Relaxed structures from a DFT study of Th at the coincidence interface of Ir(111) with N-terminated WC-type TaN(0001)

They can include metastable forms and reference structures, such as a clean host or a free molecule. Learned potentials proposed many of the starting structures, and made any amorphous part.

A periodic cell (Ir93N52Ta39), relaxed in r2SCAN with the first 42 atoms held:
184
Lattice="10.8748 0 0 -5.4374 9.4178 0 -0.4424 0.3898 22.8331" pbc="T T T"
Ta 2.518 2.429 19.241
Ta 5.437 3.144 19.211
Ta 8.373 3.817 19.227
Ta 0.431 4.548 19.25
Ta 3.359 5.335 19.235
Ta 6.307 6.026 19.199
Ta -1.634 6.714 19.235
Ta -3.7 8.926 19.242
Ta 7.546 0.942 19.285
Ta -0.363 1.655 19.287
Ta 1.271 7.481 19.29
Ta 4.24 8.224 19.278
Ta -0.823 9.672 19.267
N 5.052 4.891 20.339
N -2.933 5.482 20.339
N 4.171 2.059 20.404
N 7.041 2.669 20.366
N -0.926 3.288 20.415
N 2.119 4.188 20.413
N -0.013 6.172 20.416
N 3.01 7.044 20.401
N 6.004 7.678 20.366
N -2.02 8.349 20.378
N 9.274 0.473 20.512
N 1.413 1.151 20.454
N 0.789 9.212 20.477
Ir 5.238 0.463 22.201
Ir -0.283 5.341 22.249
Ir -0.427 0.524 22.306
Ir 2.227 0.54 22.324
Ir 7.886 0.484 22.339
Ir 3.841 2.701 22.312
Ir 6.597 2.845 22.31
Ir -1.568 2.986 22.341
Ir 2.414 5.045 22.276
Ir 5.122 5.132 22.324
Ir -3.023 5.276 22.327
Ir 3.671 7.456 22.255
Ir -4.503 7.576 22.338
Ir -1.763 7.695 22.265
Ir 1.035 7.58 22.386
Ir 1.052 2.857 22.463
Ir -1.253 8.746 1.64
Ir 2.854 1.643 1.71
Ir 5.596 1.649 1.657
Ir 0.111 1.687 1.72
Ir 8.308 1.701 1.681
Ir 1.476 4.038 1.708
Ir 4.214 3.986 1.665
Ir 6.933 4.031 1.655
Ir -1.235 4.076 1.685
Ir 2.832 6.338 1.663
Ir -2.615 6.405 1.666
Ir 0.098 6.402 1.676
Ir 5.531 6.357 1.665
Ir -4.005 8.728 1.689
Ir 1.495 8.743 1.678
Ir 4.195 8.722 1.684
Ir 1.475 0.887 3.915
Ir 4.209 0.87 3.884
Ir 6.914 0.871 3.885
Ir 9.62 0.888 3.906
Ir 2.848 3.217 3.881
Ir 5.557 3.222 3.876
Ir 8.258 3.24 3.902
Ir 0.117 3.251 3.919
Ir -1.256 5.606 3.907
Ir 1.479 5.582 3.899
Ir 4.189 5.57 3.889
Ir 6.899 5.587 3.885
Ir -2.597 7.949 3.885
Ir 0.132 7.94 3.89
Ir 2.841 7.938 3.878
Ir 5.538 7.933 3.899
Ir 4.188 2.43 6.127
Ir 6.899 2.433 6.126
Ir -1.259 2.459 6.116
Ir 1.461 2.455 6.13
Ir -2.624 4.801 6.125
Ir 0.1 4.815 6.125
Ir 2.822 4.788 6.13
Ir 5.54 4.781 6.12
Ir 1.478 7.147 6.118
Ir 4.196 7.141 6.105
Ir -3.962 7.154 6.098
Ir -1.243 7.164 6.11
Ir -5.327 9.515 6.097
Ir -2.604 9.513 6.103
Ir 0.115 9.491 6.121
Ir 2.83 9.496 6.118
Ir 8.219 1.632 8.33
Ir 0.053 1.674 8.318
Ir 2.806 1.66 8.341
Ir 6.864 3.995 8.325
Ir 2.829 6.312 8.335
Ir 5.574 6.331 8.316
Ir -2.564 6.42 8.332
Ir 0.132 6.372 8.331
Ir -1.24 8.736 8.309
Ir 4.198 8.681 8.301
Ir -3.956 8.754 8.305
Ir 5.53 1.575 8.363
Ir 4.15 3.941 8.354
Ir 1.402 4.027 8.361
Ir -1.322 4.055 8.37
Ir 1.47 8.633 8.386
Ir 1.394 0.946 10.45
Ir 6.911 0.634 10.531
Ir 9.551 0.801 10.468
Ir 7.927 3.091 10.548
Ir -0.133 3.239 10.498
Ir 2.611 3.354 10.527
Ir 4.42 5.394 10.53
Ir 7.153 5.634 10.518
Ir -1.006 5.913 10.53
Ir 2.967 7.735 10.472
Ir 5.621 7.908 10.454
Ir -2.572 8.089 10.457
Ir 5.166 2.773 10.62
N 0.014 6.29 12.227
N 4.337 1.986 12.27
N 2.159 4.083 12.306
N -2.927 5.563 12.349
N 2.944 7.109 12.334
N -2.026 8.497 12.306
N 0.869 9.26 12.262
N 9.318 0.534 12.427
N 1.315 1.197 12.405
N 7.227 2.687 12.362
N -0.699 3.321 12.383
N 5.032 4.915 12.355
N 5.849 7.793 12.419
Ta 4.658 0.269 13.449
Ta 2.608 2.422 13.449
Ta 0.475 4.632 13.444
Ta 1.247 7.518 13.425
Ta 7.575 0.977 13.5
Ta 5.504 3.18 13.484
Ta 8.442 3.879 13.495
Ta 3.359 5.358 13.458
Ta 6.308 6.06 13.511
Ta -1.637 6.764 13.454
Ta 4.196 8.233 13.541
Ta -3.693 8.927 13.501
Ta -0.35 1.702 13.566
N 4.229 1.949 14.95
N 2.136 4.122 14.945
N 0.036 6.282 14.939
N 9.232 0.488 15.016
N 1.313 1.208 14.994
N 7.15 2.655 14.974
N -0.794 3.383 14.989
N 5.055 4.846 14.962
N -2.881 5.547 14.969
N 2.952 7.013 14.972
N 5.897 7.733 14.996
N -2.049 8.446 14.962
N 0.868 9.179 14.957
Ta 7.561 0.962 16.39
Ta -0.376 1.69 16.404
Ta 2.549 2.422 16.361
Ta 5.47 3.142 16.358
Ta 8.405 3.858 16.368
Ta 0.454 4.59 16.357
Ta 3.373 5.32 16.356
Ta 6.311 6.039 16.362
Ta -1.631 6.761 16.353
Ta 1.285 7.489 16.363
Ta 4.214 8.212 16.394
Ta -3.718 8.937 16.375
Ta -0.799 9.662 16.358
N 5.036 4.837 17.737
N -2.888 5.546 17.74
N 9.241 0.474 17.815
N 1.302 1.207 17.777
N 4.209 1.934 17.76
N 7.137 2.633 17.762
N -0.804 3.366 17.773
N 2.11 4.111 17.755
N 0.035 6.273 17.772
N 2.94 7.009 17.777
N 5.896 7.732 17.763
N -2.039 8.456 17.758
N 0.864 9.173 17.802

A slab (Ir92N52Ta39Th), relaxed in r2SCAN with the first 42 atoms held:
184
Lattice="10.8748 0 0 -5.4374 9.4178 0 0 0 33.91" pbc="T T F"
Ta 2.518 2.429 13.333
Ta 5.437 3.144 13.303
Ta 8.373 3.817 13.319
Ta 0.431 4.548 13.342
Ta 3.359 5.335 13.327
Ta 6.307 6.026 13.291
Ta -1.634 6.714 13.327
Ta -3.7 8.926 13.334
Ta 4.614 0.254 13.359
Ta 7.546 0.942 13.377
Ta -0.363 1.655 13.379
Ta 1.271 7.481 13.382
Ta 4.24 8.224 13.37
N 5.052 4.891 14.431
N -2.933 5.482 14.431
N 1.413 1.151 14.546
N 4.171 2.059 14.496
N 7.041 2.669 14.458
N -0.926 3.288 14.507
N 2.119 4.188 14.505
N -0.013 6.172 14.508
N 3.01 7.044 14.493
N 6.004 7.678 14.458
N -2.02 8.349 14.47
N 9.274 0.473 14.604
N 0.789 9.212 14.569
Ir 5.238 0.463 16.293
Ir -0.283 5.341 16.341
Ir 3.671 7.456 16.347
Ir 2.227 0.54 16.417
Ir 7.886 0.484 16.431
Ir 10.448 0.524 16.398
Ir 3.841 2.701 16.404
Ir 6.597 2.845 16.402
Ir -1.568 2.986 16.433
Ir 2.414 5.045 16.368
Ir 5.122 5.132 16.416
Ir -3.023 5.276 16.419
Ir 6.372 7.576 16.43
Ir -1.763 7.695 16.357
Ir 1.035 7.58 16.478
Ir 1.052 2.857 16.555
N 9.226 0.483 6.527
N 1.279 1.205 6.517
N 4.205 1.928 6.51
N 7.135 2.653 6.512
N -0.811 3.379 6.517
N 2.118 4.103 6.511
N 5.044 4.825 6.499
N -2.903 5.549 6.502
N 0.025 6.276 6.518
N 2.954 7.001 6.521
N 5.879 7.722 6.51
N -2.07 8.447 6.513
N 0.858 9.174 6.527
Ta 4.619 0.231 7.511
Ta 7.551 0.957 7.52
Ta -0.394 1.684 7.52
Ta 2.531 2.405 7.506
Ta 5.458 3.126 7.494
Ta 8.393 3.853 7.498
Ta 0.45 4.579 7.508
Ta 3.373 5.303 7.5
Ta 6.297 6.027 7.487
Ta -1.647 6.752 7.499
Ta 1.284 7.479 7.519
Ta 4.206 8.209 7.517
Ta -3.747 8.929 7.505
N 9.227 0.471 9.109
N 1.276 1.196 9.099
N 4.204 1.915 9.089
N 7.136 2.632 9.09
N -0.809 3.36 9.096
N 2.111 4.095 9.09
N 5.038 4.82 9.076
N -2.897 5.538 9.078
N 0.032 6.268 9.096
N 2.949 7.003 9.1
N 5.878 7.726 9.088
N -2.06 8.442 9.091
N 0.866 9.162 9.107
Ta 5.459 3.126 10.446
Ta 6.299 6.028 10.439
Ta 4.627 0.231 10.468
Ta 7.555 0.95 10.481
Ta -0.391 1.675 10.481
Ta 2.531 2.406 10.462
Ta 8.392 3.844 10.452
Ta 0.442 4.574 10.464
Ta 3.365 5.307 10.454
Ta -1.644 6.749 10.454
Ta 1.28 7.477 10.481
Ta 4.209 8.203 10.474
Ta -3.735 8.926 10.461
N 5.034 4.829 11.832
N -2.899 5.535 11.834
N 9.237 0.465 11.908
N 1.288 1.196 11.873
N 4.203 1.928 11.863
N 7.131 2.625 11.857
N -0.815 3.352 11.87
N 2.103 4.104 11.86
N 0.028 6.265 11.88
N 2.942 7.003 11.881
N 5.889 7.721 11.854
N -2.052 8.447 11.861
N 0.861 9.168 11.909
Ir 5.155 2.053 18.587
Ir 7.868 2.094 18.604
Ir 1.044 4.444 18.622
Ir 3.782 4.391 18.594
Ir 6.494 4.428 18.581
Ir -1.669 4.475 18.609
Ir 2.401 6.745 18.59
Ir -3.051 6.805 18.59
Ir -0.339 6.808 18.6
Ir 5.098 6.754 18.59
Ir -4.437 9.127 18.622
Ir -1.697 9.149 18.569
Ir 1.055 9.143 18.603
Ir 3.758 9.12 18.611
Ir -0.323 2.087 18.653
Ir 2.417 2.052 18.655
Ir 3.769 1.273 20.81
Ir 6.484 1.281 20.812
Ir 9.191 1.287 20.831
Ir 2.41 3.637 20.811
Ir 5.132 3.636 20.811
Ir 7.841 3.646 20.814
Ir -0.314 3.663 20.833
Ir -1.678 6.009 20.829
Ir 1.049 6.003 20.826
Ir 3.762 5.991 20.812
Ir 6.48 5.995 20.812
Ir -3.032 8.347 20.824
Ir 5.104 8.342 20.826
Ir -0.308 8.351 20.83
Ir 2.403 8.351 20.82
Ir 1.036 1.285 20.855
Ir 5.11 0.508 23.01
Ir 10.564 0.5 23.047
Ir 3.763 2.857 23.033
Ir 6.486 2.859 23.048
Ir 2.393 5.193 23.009
Ir 5.125 5.207 23.046
Ir 7.847 5.219 23.046
Ir 3.761 7.561 23.047
Ir 6.485 7.561 23.049
Ir 2.41 0.503 23.059
Ir 7.844 0.493 23.058
Ir 1.044 2.861 23.064
Ir 9.197 2.856 23.052
Ir -0.306 5.217 23.062
Ir -1.669 7.581 23.065
Ir 1.047 7.571 23.078
Ir -0.314 2.059 25.226
Ir 5.103 2.078 25.23
Ir -1.648 4.439 25.238
Ir 3.757 4.406 25.228
Ir -3.005 6.8 25.245
Ir -4.402 9.141 25.226
Ir 7.825 2.046 25.27
Ir 2.402 2.068 25.253
Ir 6.463 4.415 25.278
Ir 1.052 4.465 25.279
Ir -0.284 6.802 25.326
Ir 2.387 6.766 25.287
Ir 5.095 6.779 25.266
Ir -1.635 9.128 25.282
Ir 1.025 9.129 25.299
Ir 3.721 9.108 25.316
Ir 1.017 1.27 27.414
Ir 3.789 1.302 27.384
Ir 9.217 1.324 27.429
Ir 6.374 1.437 27.395
Ir -0.313 3.625 27.399
Ir 7.9 3.638 27.408
Ir 2.43 3.656 27.38
Ir 3.844 5.822 27.392
Ir -1.744 5.957 27.372
Ir 6.507 6.048 27.408
Ir 5.156 8.345 27.429
Ir -3.05 8.358 27.401
Th 2.023 8.126 27.79

A slab (Ir92N52Ta39Th), relaxed in r2SCAN with the first 42 atoms held:
184
Lattice="10.8748 0 0 -5.4374 9.4178 0 0 0 33.91" pbc="T T F"
Ta 2.518 2.429 13.333
Ta 5.437 3.144 13.303
Ta 8.373 3.817 13.319
Ta 0.431 4.548 13.342
Ta 3.359 5.335 13.327
Ta 6.307 6.026 13.291
Ta -1.634 6.714 13.327
Ta -3.7 8.926 13.334
Ta 4.614 0.254 13.359
Ta 7.546 0.942 13.377
Ta -0.363 1.655 13.379
Ta 1.271 7.481 13.382
Ta 4.24 8.224 13.37
N 5.052 4.891 14.431
N -2.933 5.482 14.431
N 1.413 1.151 14.546
N 4.171 2.059 14.496
N 7.041 2.669 14.458
N -0.926 3.288 14.507
N 2.119 4.188 14.505
N -0.013 6.172 14.508
N 3.01 7.044 14.493
N 6.004 7.678 14.458
N -2.02 8.349 14.47
N 9.274 0.473 14.604
N 0.789 9.212 14.569
Ir 5.238 0.463 16.293
Ir -0.283 5.341 16.341
Ir 3.671 7.456 16.347
Ir 2.227 0.54 16.417
Ir 7.886 0.484 16.431
Ir 10.448 0.524 16.398
Ir 3.841 2.701 16.404
Ir 6.597 2.845 16.402
Ir -1.568 2.986 16.433
Ir 2.414 5.045 16.368
Ir 5.122 5.132 16.416
Ir -3.023 5.276 16.419
Ir 6.372 7.576 16.43
Ir -1.763 7.695 16.357
Ir 1.035 7.58 16.478
Ir 1.052 2.857 16.555
N 9.226 0.482 6.527
N 1.279 1.205 6.517
N 4.205 1.928 6.51
N 7.135 2.653 6.512
N -0.811 3.378 6.517
N 2.118 4.103 6.511
N 5.044 4.825 6.499
N -2.903 5.549 6.502
N 0.025 6.276 6.518
N 2.954 7.001 6.521
N 5.879 7.722 6.51
N -2.07 8.447 6.513
N 0.858 9.174 6.527
Ta 4.619 0.231 7.511
Ta 7.551 0.958 7.52
Ta -0.394 1.684 7.52
Ta 2.531 2.405 7.506
Ta 5.458 3.126 7.494
Ta 8.393 3.853 7.498
Ta 0.45 4.579 7.508
Ta 3.373 5.303 7.5
Ta 6.297 6.027 7.487
Ta -1.647 6.752 7.499
Ta 1.284 7.479 7.519
Ta 4.206 8.209 7.516
Ta -3.747 8.929 7.505
N 9.227 0.471 9.108
N 1.277 1.196 9.098
N 4.204 1.915 9.088
N 7.136 2.632 9.09
N -0.809 3.36 9.096
N 2.111 4.094 9.09
N 5.038 4.82 9.076
N -2.897 5.539 9.078
N 0.032 6.268 9.096
N 2.949 7.003 9.1
N 5.878 7.726 9.088
N -2.06 8.442 9.091
N 0.866 9.162 9.107
Ta 5.459 3.126 10.446
Ta 6.299 6.028 10.439
Ta 4.627 0.231 10.468
Ta 7.555 0.95 10.48
Ta -0.391 1.675 10.481
Ta 2.531 2.406 10.462
Ta 8.392 3.844 10.452
Ta 0.442 4.575 10.465
Ta 3.365 5.307 10.454
Ta -1.644 6.75 10.454
Ta 1.28 7.477 10.481
Ta 4.209 8.203 10.474
Ta -3.735 8.926 10.46
N 5.034 4.828 11.832
N -2.899 5.535 11.834
N 9.237 0.465 11.908
N 1.288 1.196 11.873
N 4.203 1.928 11.863
N 7.131 2.625 11.857
N -0.815 3.352 11.87
N 2.103 4.104 11.86
N 0.027 6.265 11.88
N 2.942 7.003 11.88
N 5.889 7.722 11.854
N -2.052 8.447 11.861
N 0.861 9.168 11.909
Ir 2.424 2.052 18.637
Ir 5.156 2.051 18.584
Ir 7.866 2.091 18.606
Ir 1.051 4.443 18.623
Ir 3.786 4.389 18.591
Ir 6.496 4.427 18.583
Ir -1.67 4.474 18.623
Ir 2.401 6.743 18.591
Ir -3.054 6.802 18.59
Ir -0.339 6.803 18.602
Ir 5.1 6.752 18.591
Ir -4.439 9.126 18.62
Ir -1.696 9.147 18.573
Ir 1.052 9.141 18.601
Ir 3.757 9.118 18.611
Ir -0.323 2.085 18.654
Ir 1.05 1.284 20.84
Ir 3.768 1.274 20.819
Ir 6.475 1.271 20.813
Ir 9.193 1.28 20.828
Ir 2.417 3.629 20.813
Ir 5.126 3.629 20.813
Ir 7.838 3.637 20.818
Ir -0.307 3.657 20.834
Ir -1.682 6.011 20.833
Ir 1.049 5.995 20.827
Ir 3.757 5.985 20.811
Ir 6.472 5.994 20.812
Ir 2.396 8.344 20.807
Ir 5.104 8.341 20.826
Ir -3.036 8.353 20.828
Ir -0.317 8.353 20.83
Ir 7.835 0.486 23.048
Ir 1.043 2.865 23.032
Ir 6.496 2.863 23.014
Ir 9.199 2.853 23.042
Ir 2.395 5.209 23.046
Ir 5.119 5.195 23.043
Ir 7.833 5.213 23.043
Ir -1.68 7.562 23.042
Ir 3.76 7.555 23.04
Ir 6.486 7.558 23.049
Ir 2.417 0.518 23.074
Ir 5.123 0.49 23.055
Ir 10.561 0.493 23.063
Ir 3.769 2.854 23.061
Ir -0.319 5.214 23.059
Ir 1.034 7.564 23.061
Ir -0.291 2.081 25.213
Ir 7.835 2.076 25.198
Ir -1.665 4.435 25.236
Ir 1.027 4.456 25.237
Ir 5.105 6.75 25.24
Ir -3.012 6.79 25.229
Ir 3.76 9.127 25.223
Ir -4.365 9.155 25.239
Ir 5.141 2.045 25.282
Ir 2.437 2.076 25.312
Ir 3.763 4.399 25.292
Ir 6.447 4.39 25.271
Ir -0.324 6.788 25.297
Ir 2.345 6.779 25.279
Ir -1.666 9.135 25.348
Ir 0.978 9.097 25.325
Ir 1.023 1.245 27.419
Ir 6.639 1.275 27.392
Ir 9.269 1.293 27.436
Ir -0.344 3.618 27.38
Ir 7.851 3.612 27.382
Ir 2.308 3.852 27.419
Ir -1.819 5.928 27.381
Ir 3.734 5.965 27.394
Ir 6.416 5.956 27.395
Ir -3.153 8.258 27.389
Ir 5.124 8.344 27.417
Ir 2.522 8.379 27.383
Th 3.915 1.444 27.913

A slab (Ir92N52Ta39Th), relaxed in r2SCAN with the first 42 atoms held:
184
Lattice="10.8748 0 0 -5.4374 9.4178 0 0 0 33.91" pbc="T T F"
Ta 2.518 2.429 13.333
Ta 5.437 3.144 13.303
Ta 8.373 3.817 13.319
Ta 0.431 4.548 13.342
Ta 3.359 5.335 13.327
Ta 6.307 6.026 13.291
Ta -1.634 6.714 13.327
Ta -3.7 8.926 13.334
Ta 4.614 0.254 13.359
Ta 7.546 0.942 13.377
Ta -0.363 1.655 13.379
Ta 1.271 7.481 13.382
Ta 4.24 8.224 13.37
N 5.052 4.891 14.431
N -2.933 5.482 14.431
N 1.413 1.151 14.546
N 4.171 2.059 14.496
N 7.041 2.669 14.458
N -0.926 3.288 14.507
N 2.119 4.188 14.505
N -0.013 6.172 14.508
N 3.01 7.044 14.493
N 6.004 7.678 14.458
N -2.02 8.349 14.47
N 9.274 0.473 14.604
N 0.789 9.212 14.569
Ir 5.238 0.463 16.293
Ir -0.283 5.341 16.341
Ir 3.671 7.456 16.347
Ir 2.227 0.54 16.417
Ir 7.886 0.484 16.431
Ir 10.448 0.524 16.398
Ir 3.841 2.701 16.404
Ir 6.597 2.845 16.402
Ir -1.568 2.986 16.433
Ir 2.414 5.045 16.368
Ir 5.122 5.132 16.416
Ir -3.023 5.276 16.419
Ir 6.372 7.576 16.43
Ir -1.763 7.695 16.357
Ir 1.035 7.58 16.478
Ir 1.052 2.857 16.555
N 9.226 0.483 6.527
N 1.279 1.205 6.517
N 4.205 1.928 6.51
N 7.135 2.653 6.512
N -0.811 3.379 6.517
N 2.118 4.103 6.511
N 5.044 4.825 6.499
N -2.903 5.549 6.503
N 0.025 6.276 6.519
N 2.954 7.001 6.521
N 5.879 7.723 6.511
N -2.07 8.447 6.514
N 0.858 9.174 6.528
Ta 4.62 0.231 7.511
Ta 7.551 0.958 7.52
Ta -0.394 1.684 7.52
Ta 2.531 2.405 7.507
Ta 5.458 3.126 7.494
Ta 8.393 3.853 7.499
Ta 0.45 4.579 7.508
Ta 3.373 5.303 7.5
Ta 6.297 6.027 7.487
Ta -1.646 6.752 7.5
Ta 1.284 7.479 7.519
Ta 4.206 8.209 7.517
Ta -3.747 8.929 7.505
N 9.227 0.471 9.108
N 1.277 1.197 9.099
N 4.204 1.915 9.089
N 7.136 2.632 9.09
N -0.809 3.36 9.097
N 2.112 4.094 9.09
N 5.038 4.82 9.076
N -2.897 5.539 9.078
N 0.032 6.268 9.096
N 2.949 7.003 9.101
N 5.878 7.726 9.088
N -2.06 8.442 9.091
N 0.866 9.162 9.107
Ta 5.459 3.126 10.446
Ta 6.299 6.028 10.439
Ta 4.627 0.231 10.468
Ta 7.555 0.95 10.481
Ta -0.391 1.675 10.481
Ta 2.531 2.406 10.463
Ta 8.392 3.844 10.452
Ta 0.442 4.574 10.465
Ta 3.365 5.307 10.454
Ta -1.644 6.749 10.454
Ta 1.28 7.477 10.481
Ta 4.209 8.203 10.474
Ta -3.736 8.926 10.46
N 5.034 4.829 11.832
N -2.899 5.535 11.835
N 9.237 0.465 11.908
N 1.288 1.196 11.873
N 4.203 1.928 11.863
N 7.131 2.625 11.857
N -0.815 3.352 11.87
N 2.103 4.104 11.861
N 0.027 6.265 11.88
N 2.942 7.003 11.88
N 5.889 7.722 11.853
N -2.051 8.447 11.861
N 0.861 9.168 11.909
Ir 2.422 2.054 18.637
Ir 5.156 2.053 18.586
Ir 7.865 2.094 18.605
Ir 1.045 4.444 18.62
Ir 3.783 4.393 18.593
Ir 6.495 4.429 18.582
Ir -1.671 4.475 18.608
Ir 2.402 6.747 18.593
Ir -3.053 6.804 18.589
Ir -0.34 6.806 18.602
Ir 5.099 6.755 18.592
Ir -4.439 9.127 18.621
Ir 1.054 9.143 18.604
Ir 3.757 9.122 18.625
Ir -1.696 9.15 18.57
Ir -0.323 2.085 18.652
Ir 1.045 1.289 20.844
Ir 3.766 1.278 20.809
Ir 6.475 1.28 20.814
Ir 9.194 1.292 20.839
Ir 2.41 3.634 20.811
Ir 5.127 3.634 20.816
Ir 7.838 3.647 20.814
Ir -0.314 3.658 20.828
Ir -1.682 6.007 20.837
Ir 1.045 5.994 20.825
Ir 3.757 5.984 20.811
Ir 6.479 5.992 20.813
Ir -3.035 8.35 20.819
Ir 2.399 8.35 20.814
Ir 5.11 8.342 20.836
Ir -0.32 8.354 20.828
Ir 5.124 0.493 23.048
Ir 9.193 2.846 23.033
Ir 3.763 2.858 23.045
Ir 6.48 2.86 23.044
Ir 2.386 5.214 23.049
Ir 5.121 5.203 23.041
Ir 1.058 7.578 23.027
Ir 3.756 7.553 23.043
Ir 6.471 7.564 23.029
Ir 2.409 0.504 23.057
Ir 7.833 0.494 23.053
Ir 10.556 0.497 23.07
Ir 1.043 2.861 23.062
Ir -0.324 5.202 23.052
Ir 7.839 5.215 23.058
Ir -1.691 7.574 23.056
Ir -0.32 2.069 25.224
Ir 7.828 2.077 25.242
Ir -0.301 6.791 25.245
Ir 5.123 6.765 25.239
Ir -4.395 9.132 25.223
Ir 3.762 9.131 25.235
Ir 2.41 2.075 25.254
Ir 5.12 2.069 25.272
Ir 3.76 4.426 25.27
Ir 6.467 4.418 25.292
Ir -1.669 4.456 25.287
Ir 1.018 4.467 25.292
Ir -3.004 6.777 25.293
Ir 2.352 6.779 25.278
Ir -1.651 9.098 25.296
Ir 1.015 9.094 25.287
Ir 1.067 1.302 27.436
Ir 3.799 1.295 27.387
Ir 6.433 1.26 27.384
Ir 9.177 1.302 27.42
Ir -0.309 3.55 27.424
Ir 2.43 3.672 27.384
Ir 7.801 3.659 27.393
Ir 3.718 5.962 27.382
Ir 6.47 5.952 27.391
Ir 5.12 8.322 27.42
Ir -3.115 8.401 27.427
Ir 2.498 8.403 27.387
Th -1.238 6.249 27.804

A slab (Ir93N52Ta39Th), relaxed in r2SCAN with the first 42 atoms held:
185
Lattice="10.8748 0 0 -5.4374 9.4178 0 0 0 33.91" pbc="T T F"
Ta 2.518 2.429 13.333
Ta 5.437 3.144 13.303
Ta 8.373 3.817 13.319
Ta 0.431 4.548 13.342
Ta 3.359 5.335 13.327
Ta 6.307 6.026 13.291
Ta -1.634 6.714 13.327
Ta -3.7 8.926 13.334
Ta 4.614 0.254 13.359
Ta 7.546 0.942 13.377
Ta -0.363 1.655 13.379
Ta 1.271 7.481 13.382
Ta 4.24 8.224 13.37
N 5.052 4.891 14.431
N -2.933 5.482 14.431
N 1.413 1.151 14.546
N 4.171 2.059 14.496
N 7.041 2.669 14.458
N -0.926 3.288 14.507
N 2.119 4.188 14.505
N -0.013 6.172 14.508
N 3.01 7.044 14.493
N 6.004 7.678 14.458
N -2.02 8.349 14.47
N 9.274 0.473 14.604
N 0.789 9.212 14.569
Ir 5.238 0.463 16.293
Ir -0.283 5.341 16.341
Ir 3.671 7.456 16.347
Ir 2.227 0.54 16.417
Ir 7.886 0.484 16.431
Ir 10.448 0.524 16.398
Ir 3.841 2.701 16.404
Ir 6.597 2.845 16.402
Ir -1.568 2.986 16.433
Ir 2.414 5.045 16.368
Ir 5.122 5.132 16.416
Ir -3.023 5.276 16.419
Ir 6.372 7.576 16.43
Ir -1.763 7.695 16.357
Ir 1.035 7.58 16.478
Ir 1.052 2.857 16.555
Th -0.383 7.963 4.972
N 0.012 6.356 6.372
N -1.979 8.414 6.369
N 0.8 9.11 6.38
N 9.204 0.472 6.512
N 1.302 1.189 6.501
N 4.196 1.901 6.501
N 7.103 2.613 6.476
N -0.814 3.394 6.499
N 2.108 4.145 6.477
N 5.045 4.82 6.472
N -2.879 5.543 6.494
N 2.945 7.017 6.512
N 5.927 7.705 6.478
Ta -0.384 1.68 7.507
Ta 2.51 2.428 7.471
Ta 5.463 3.12 7.468
Ta 8.386 3.82 7.461
Ta 0.434 4.59 7.544
Ta 3.37 5.306 7.474
Ta 6.304 6.029 7.463
Ta 4.24 8.219 7.482
Ta -3.721 8.928 7.544
Ta 4.612 0.283 7.63
Ta 7.544 0.934 7.557
Ta -1.683 6.712 7.622
Ta 1.333 7.464 7.637
N 9.221 0.481 9.107
N 1.269 1.185 9.099
N 4.211 1.913 9.102
N 7.153 2.63 9.078
N -0.791 3.361 9.096
N 2.102 4.082 9.08
N 5.039 4.821 9.067
N -2.897 5.549 9.093
N 0.029 6.263 9.064
N 2.942 6.998 9.114
N 5.874 7.741 9.079
N -2.067 8.444 9.06
N 0.867 9.166 9.075
Ta 5.463 3.129 10.439
Ta 8.396 3.844 10.445
Ta 3.366 5.303 10.447
Ta 6.295 6.03 10.433
Ta 4.627 0.235 10.48
Ta 7.56 0.954 10.476
Ta -0.391 1.675 10.476
Ta 2.53 2.403 10.455
Ta 0.443 4.569 10.461
Ta -1.647 6.748 10.467
Ta 1.282 7.475 10.492
Ta 4.207 8.205 10.467
Ta -3.741 8.928 10.457
N 5.034 4.828 11.827
N -2.904 5.532 11.835
N 9.237 0.464 11.905
N 1.289 1.198 11.871
N 4.203 1.933 11.863
N 7.131 2.627 11.853
N -0.816 3.353 11.868
N 2.104 4.104 11.857
N 0.028 6.263 11.884
N 2.946 7.001 11.88
N 5.888 7.72 11.85
N -2.053 8.447 11.864
N 0.861 9.168 11.912
Ir 2.423 2.053 18.637
Ir 5.158 2.052 18.586
Ir 7.868 2.093 18.605
Ir 1.048 4.442 18.624
Ir 3.784 4.391 18.592
Ir 6.496 4.429 18.581
Ir -1.669 4.474 18.61
Ir 2.401 6.744 18.591
Ir -3.051 6.804 18.591
Ir -0.337 6.805 18.605
Ir 5.1 6.753 18.591
Ir -4.439 9.127 18.623
Ir -1.694 9.149 18.572
Ir 1.054 9.142 18.604
Ir 3.758 9.119 18.612
Ir -0.322 2.085 18.655
Ir 1.049 1.29 20.845
Ir 3.77 1.276 20.81
Ir 6.48 1.279 20.814
Ir 9.194 1.284 20.831
Ir 2.413 3.634 20.812
Ir 5.131 3.634 20.814
Ir 7.842 3.643 20.814
Ir -0.311 3.659 20.834
Ir -1.679 6.006 20.829
Ir 1.049 5.994 20.83
Ir 3.759 5.986 20.812
Ir 6.479 5.994 20.813
Ir -3.032 8.349 20.826
Ir 2.397 8.346 20.81
Ir 5.106 8.343 20.826
Ir -0.314 8.352 20.833
Ir 5.131 0.495 23.044
Ir 7.843 0.493 23.044
Ir 3.769 2.859 23.042
Ir 6.483 2.858 23.043
Ir 2.394 5.215 23.045
Ir 5.122 5.202 23.04
Ir 7.842 5.214 23.044
Ir 3.762 7.557 23.035
Ir 6.485 7.558 23.05
Ir 2.415 0.511 23.056
Ir 10.56 0.495 23.068
Ir 1.055 2.858 23.061
Ir 9.197 2.855 23.054
Ir -0.313 5.206 23.06
Ir -1.68 7.577 23.063
Ir 1.04 7.565 23.068
Ir -0.299 2.071 25.234
Ir 7.818 2.06 25.238
Ir -1.66 4.433 25.235
Ir -3.016 6.79 25.241
Ir 5.105 6.76 25.236
Ir -4.38 9.145 25.233
Ir 3.759 9.126 25.225
Ir 2.424 2.08 25.253
Ir 5.124 2.073 25.272
Ir 3.767 4.424 25.27
Ir 6.451 4.406 25.276
Ir 1.04 4.47 25.287
Ir -0.314 6.782 25.293
Ir 2.35 6.775 25.285
Ir -1.636 9.112 25.291
Ir 1.013 9.091 25.295
Ir 1.076 1.305 27.417
Ir 3.8 1.291 27.379
Ir 6.444 1.276 27.384
Ir 9.208 1.297 27.415
Ir -0.346 3.606 27.392
Ir 7.857 3.604 27.386
Ir 2.427 3.672 27.376
Ir -1.804 5.92 27.381
Ir 3.737 5.959 27.381
Ir 6.458 6.025 27.386
Ir -3.081 8.337 27.395
Ir 5.134 8.346 27.414
Ir 2.519 8.413 27.384
